Relaxed surfaces of Sc3O4 (Fd-3m)

Miller indices refer to the conventional cell with roughly a = 8.8 Å. A slab's termination, or an adsorbate's site, needn't be the most stable one. Unless it was free, the lattice is the bulk crystal's, which may come from another functional.

A (111) slab (48 O and 36 Sc atoms), relaxed in PBEsol:
84
Lattice="6.2267 0 0 0 10.785 0 0 0 30.1523" pbc="T T F"
Sc 4.67 2.454 7.506
Sc 4.67 10.024 8.206
O 3.319 3.472 8.507
O 6.021 3.472 8.507
Sc 1.557 4.401 8.467
O 0.003 9.095 8.9
O 3.11 9.095 8.9
O 4.67 1.07 8.971
O 1.557 6.304 8.958
O 4.67 6.358 8.977
O 1.557 1.058 9.122
Sc 0.006 7.277 9.839
Sc 3.107 7.277 9.839
Sc 4.67 4.587 9.907
Sc 1.557 9.984 9.862
Sc 0.055 1.941 10.106
Sc 3.058 1.941 10.106
O 1.557 8.176 11.117
O 4.67 2.846 11.205
O 3.239 5.579 11.23
O 6.101 5.579 11.23
O 4.67 8.038 11.247
O 0.09 0.1 11.302
O 3.024 0.1 11.302
O 1.557 2.543 11.554
Sc 1.557 4.546 11.655
Sc 4.67 9.919 11.897
Sc 4.67 6.356 12.459
Sc 1.557 0.837 12.585
Sc 1.557 8.087 13.118
Sc 4.67 2.721 13.203
O 4.67 4.655 13.796
O 3.214 7.169 13.827
O 6.126 7.169 13.827
O 0.062 1.711 13.914
O 3.051 1.711 13.914
O 1.557 4.498 13.882
O 1.557 9.941 13.922
O 4.67 9.886 13.954
Sc 0.015 5.398 15.01
Sc 3.099 5.398 15.01
Sc 1.557 2.696 15.076
Sc 4.67 8.089 15.076
Sc 0.015 10.78 15.142
Sc 3.099 10.78 15.142
O 0.062 3.681 16.238
O 3.051 3.681 16.238
O 1.557 6.237 16.23
O 4.67 6.291 16.198
O 1.557 0.894 16.271
O 3.214 9.009 16.325
O 6.126 9.009 16.325
O 4.67 0.738 16.357
Sc 4.67 2.671 16.949
Sc 1.557 8.091 17.034
Sc 1.557 4.556 17.567
Sc 4.67 9.821 17.693
Sc 4.67 6.258 18.255
Sc 1.557 0.846 18.497
O 1.557 2.85 18.598
O 4.67 2.546 18.947
O 0.09 5.292 18.85
O 3.024 5.292 18.85
O 4.67 8.14 18.905
O 3.239 10.598 18.923
O 6.101 10.598 18.923
O 1.557 8.002 19.035
Sc 0.055 3.451 20.046
Sc 3.058 3.451 20.046
Sc 4.67 0.805 20.245
Sc 1.557 6.193 20.29
Sc 0.006 8.9 20.313
Sc 3.107 8.9 20.313
O 1.557 4.334 21.031
O 4.67 4.322 21.181
O 4.67 9.82 21.175
O 1.557 9.874 21.194
O 0.003 7.082 21.252
O 3.11 7.082 21.252
O 3.319 1.92 21.646
O 6.021 1.92 21.646
Sc 1.557 0.991 21.685
Sc 4.67 6.154 21.946
Sc 4.67 2.939 22.647

A (111) slab (24 O and 18 Sc atoms), relaxed in PBEsol with the first 16 atoms held:
42
Lattice="6.2267 0 0 -3.1134 5.3925 0 0 0 29.5168" pbc="T T F"
Sc -1.557 4.494 11.899
Sc 4.67 0.899 12.534
Sc 1.557 2.696 13.17
O -0.089 1.746 13.841
O 3.202 1.746 13.841
O 1.557 4.596 13.841
O -1.557 4.494 13.914
Sc 0 0 15.076
Sc 3.113 0 15.076
Sc -1.557 2.696 15.076
O 4.67 0.899 16.238
O 1.557 0.796 16.311
O -0.089 3.646 16.311
O 3.202 3.646 16.311
Sc 1.557 2.696 16.983
Sc -1.557 4.494 17.618
Sc 1.557 2.696 7.479
Sc -1.557 4.494 8.353
O 1.557 1.081 8.663
O 0.158 3.504 8.663
O 2.955 3.504 8.663
O 4.67 0.899 9.032
Sc -0.024 1.783 9.981
Sc 3.138 1.783 9.981
Sc 1.557 4.522 9.981
O 1.557 2.696 11.155
O 3.214 0.058 11.285
O 6.126 0.058 11.285
O 4.67 2.58 11.285
Sc 4.67 0.899 18.283
O -1.557 2.822 18.863
O -3.004 5.33 18.863
O -0.109 5.33 18.863
O 1.557 2.696 18.987
Sc 1.557 0.901 20.231
Sc 0.002 3.594 20.231
Sc 3.112 3.594 20.231
O -1.557 4.494 21.106
O 0 1.798 21.192
O 3.113 1.798 21.192
O 1.557 4.494 21.192
Sc 4.67 0.899 21.891

A (100) slab (48 O and 36 Sc atoms), relaxed in PBEsol:
84
Lattice="8.8059 0 0 0 8.8059 0 0 0 28.1089" pbc="T T F"
Sc 1.101 7.705 7.737
O 8.702 0.105 8.612
O 2.096 2.363 8.562
O 0.105 4.242 8.562
O 2.305 6.499 8.612
O 6.443 6.71 8.561
O 4.564 8.701 8.561
O 6.823 1.985 8.726
Sc 0.031 2.23 8.67
Sc 2.171 4.374 8.67
O 4.184 4.62 8.726
Sc 4.431 6.633 8.665
Sc 6.577 8.778 8.665
Sc 3.336 1.135 9.494
Sc 7.671 5.47 9.494
O 6.671 0.065 10.716
O 8.742 2.133 10.722
Sc 6.603 2.203 10.701
Sc 4.405 4.401 10.701
O 2.266 4.472 10.722
O 4.336 6.54 10.716
O 2.232 0.025 10.758
O 4.48 2.277 10.811
O 6.528 4.327 10.811
O 8.776 6.58 10.758
Sc 2.127 6.68 10.818
Sc 0.075 8.73 10.818
Sc 1.101 3.302 11.889
Sc 5.504 7.705 11.865
Sc 4.37 2.19 12.942
O 6.503 2.292 12.855
O 4.504 4.313 12.855
Sc 6.637 4.414 12.942
Sc 0.051 6.64 12.903
O 2.206 6.619 12.95
Sc 2.151 8.77 12.903
O 8.802 8.792 12.95
O 4.367 0.074 13.042
O 2.283 2.148 13.022
O 8.725 4.457 13.022
O 6.64 6.53 13.042
Sc 7.617 1.101 14.054
Sc 3.391 5.504 14.054
O 2.283 0.054 15.087
O 4.367 2.127 15.067
O 6.64 4.477 15.067
O 8.725 6.551 15.087
Sc 4.37 0.011 15.167
Sc 2.151 2.237 15.206
O 8.802 2.216 15.159
Sc 0.051 4.367 15.206
O 2.206 4.389 15.159
Sc 6.637 6.593 15.167
O 4.504 6.695 15.254
O 6.503 8.716 15.254
Sc 5.504 3.302 16.244
Sc 1.101 7.705 16.22
Sc 0.075 2.277 17.291
Sc 2.127 4.327 17.291
O 6.528 6.68 17.298
O 4.48 8.73 17.298
O 8.742 0.069 17.387
O 6.671 2.137 17.393
O 2.232 2.177 17.351
O 8.776 4.428 17.351
O 4.336 4.468 17.393
O 2.266 6.536 17.387
Sc 4.405 6.606 17.408
Sc 6.603 8.804 17.408
Sc 3.336 1.067 18.615
Sc 7.671 5.538 18.615
O 6.823 0.217 19.382
Sc 6.577 2.23 19.444
Sc 4.431 4.375 19.444
O 4.184 6.387 19.382
Sc 2.171 6.633 19.438
Sc 0.031 8.777 19.438
O 8.702 2.096 19.497
O 4.564 2.307 19.548
O 6.443 4.298 19.548
O 2.305 4.508 19.497
O 0.105 6.766 19.546
O 2.096 8.645 19.546
Sc 1.101 3.302 20.372

A (311) slab (64 O and 48 Sc atoms), relaxed in PBEsol:
112
Lattice="10.785 0 0 3.595 11.9233 0 0 0 25.5203" pbc="T T F"
Sc 6.364 6.248 7.637
O 7.205 4.542 8.075
O 8.036 7.162 8.104
O 1.157 1.288 8.167
O 6.457 1.366 8.209
O 9.079 10.245 8.217
O 1.988 4.197 8.327
O 2.702 7.325 8.344
O 3.786 10.287 8.329
Sc 3.458 5.477 8.657
Sc 4.362 8.421 8.659
Sc 10.125 1.817 8.809
Sc 2.755 2.381 8.813
Sc 11.691 7.876 8.848
Sc 5.403 11.415 8.818
Sc 10.461 11.479 8.778
Sc 8.884 5.436 8.871
Sc 6.383 3.002 9.086
Sc 8.089 8.925 9.083
O 4.441 3.574 9.334
O 9.809 3.692 9.321
O 10.656 6.284 9.436
O 5.376 6.52 9.359
O 6.171 9.519 9.385
O 11.632 9.782 9.404
O 8.901 0.41 9.546
O 3.473 0.553 9.475
Sc 11.708 4.493 10.048
Sc 13.459 10.549 10.017
O 2.758 5.569 10.643
O 2.056 2.765 10.691
O 3.711 8.742 10.682
O 4.498 11.549 10.655
O 8.232 5.611 10.799
O 9.986 11.606 10.817
O 7.315 2.668 10.933
O 9.068 8.586 10.893
Sc 4.488 0.294 11.115
Sc 6.328 6.251 11.116
Sc 3.72 3.838 11.334
Sc 9.122 3.69 11.427
Sc 10.005 6.73 11.445
Sc 5.406 9.721 11.361
Sc 10.858 9.657 11.417
Sc 8.128 0.755 11.465
Sc 0.84 1.415 11.635
Sc 2.579 7.339 11.621
O 10.816 4.838 11.995
O 12.55 10.786 11.997
O 7.145 10.74 12.133
O 4.554 2.03 12.166
O 5.404 4.824 12.167
O 6.264 7.968 12.158
O 9.763 1.813 12.321
O 11.572 7.852 12.406
Sc 8.07 8.926 12.741
Sc 6.31 2.997 12.779
O 2.808 4.072 13.114
O 4.617 10.111 13.2
O 7.235 1.184 13.388
O 8.116 3.955 13.362
O 8.976 7.099 13.354
O 9.826 9.893 13.355
O 1.83 1.137 13.524
O 3.564 7.085 13.525
Sc 11.801 4.584 13.9
Sc 13.54 10.509 13.885
Sc 3.522 2.266 14.103
Sc 4.375 5.193 14.075
Sc 5.258 8.234 14.093
Sc 6.252 11.168 14.055
Sc 8.974 2.203 14.16
Sc 10.66 8.085 14.186
Sc 8.052 5.672 14.404
Sc 9.892 11.629 14.405
O 5.312 3.337 14.627
O 7.065 9.255 14.587
O 4.394 0.317 14.704
O 6.148 6.313 14.721
O 10.669 3.181 14.838
O 12.324 9.158 14.829
O 9.882 0.374 14.865
O 11.622 6.354 14.877
Sc 0.921 1.374 15.503
Sc 2.672 7.43 15.472
O 10.907 11.371 16.046
O 5.479 11.513 15.974
O 2.748 2.141 16.116
O 8.209 2.404 16.136
O 3.724 5.639 16.084
O 9.004 5.403 16.161
O 4.571 8.231 16.199
O 9.939 8.35 16.186
Sc 6.291 2.998 16.438
Sc 7.997 8.921 16.434
Sc 5.496 6.487 16.65
Sc 3.919 0.445 16.742
Sc 8.977 0.508 16.702
Sc 2.689 4.047 16.672
Sc 11.625 9.542 16.707
Sc 4.255 10.106 16.711
Sc 10.018 3.502 16.862
Sc 10.922 6.446 16.863
O 10.594 1.637 17.191
O 11.678 4.599 17.176
O 12.392 7.727 17.193
O 5.301 1.678 17.303
O 7.923 10.557 17.311
O 6.344 4.761 17.416
O 7.175 7.381 17.445
O 13.223 10.635 17.354
Sc 8.016 5.675 17.883

A (211) slab (48 O and 36 Sc atoms), relaxed in PBEsol with the first 36 atoms held:
84
Lattice="6.2267 0 0 0 15.2523 0 0 0 25.685" pbc="T T F"
O 1.557 13.945 10.942
Sc 4.67 0.636 11.045
Sc 1.557 2.542 11.045
Sc 4.67 4.449 11.045
O 4.67 6.464 11.045
Sc 4.67 10.168 11.045
O 4.67 13.872 11.045
O 1.557 6.391 11.148
Sc 0 7.626 11.944
Sc 3.113 7.626 11.944
O 3.202 11.475 11.892
O 6.138 11.475 11.892
O 0.089 3.777 11.995
O 3.025 3.777 11.995
O 4.67 8.861 12.74
O 1.557 1.38 12.842
Sc 1.557 5.084 12.842
O 1.557 8.788 12.842
Sc 1.557 10.804 12.842
Sc 4.67 12.71 12.842
Sc 1.557 14.617 12.842
O 4.67 1.307 12.945
Sc 0 2.542 13.741
Sc 3.113 2.542 13.741
O 0.089 6.391 13.69
O 3.025 6.391 13.69
O 3.202 13.945 13.793
O 6.138 13.945 13.793
O 1.557 3.777 14.537
Sc 4.67 0 14.64
O 4.67 3.704 14.64
Sc 4.67 5.72 14.64
Sc 1.557 7.626 14.64
Sc 4.67 9.533 14.64
O 4.67 11.548 14.64
O 1.557 11.475 14.743
Sc 4.67 5.099 7.612
Sc 4.67 14.65 7.586
O 4.67 1.313 7.684
O 1.557 1.392 7.72
Sc 3.119 2.479 8.291
Sc 6.221 2.479 8.291
O 3.293 6.328 8.353
O 6.047 6.328 8.353
O 0.007 14.056 8.532
O 3.107 14.056 8.532
Sc 1.557 5.678 9.117
O 4.67 3.781 9.168
Sc 1.557 15.224 9.167
O 1.557 3.682 9.316
Sc 4.67 7.527 9.275
O 1.557 11.516 9.442
O 4.67 11.525 9.55
Sc 1.557 9.581 9.566
Sc 0.002 12.674 10.045
Sc 3.111 12.674 10.045
O 0.103 1.336 10.151
O 3.01 1.336 10.151
O 3.285 8.823 10.181
O 6.055 8.823 10.181
O 3.247 1.306 15.456
O 6.093 1.306 15.456
O 0.128 8.881 15.556
O 2.986 8.881 15.556
Sc 3.138 12.732 15.562
Sc 6.202 12.732 15.562
O 4.67 13.882 16.131
Sc 1.557 0.636 16.304
O 4.67 6.596 16.395
O 1.557 13.889 16.429
Sc 1.557 4.42 16.51
O 1.557 6.513 16.49
Sc 1.557 10.211 16.508
Sc 4.67 2.781 16.56
O 0.01 3.617 17.245
O 3.103 3.617 17.245
Sc 3.148 7.728 17.25
Sc 6.192 7.728 17.25
O 0.178 11.612 17.398
O 2.935 11.612 17.398
O 1.557 8.782 17.929
Sc 4.67 10.796 17.996
O 4.67 8.801 18.091
Sc 1.557 12.879 18.212
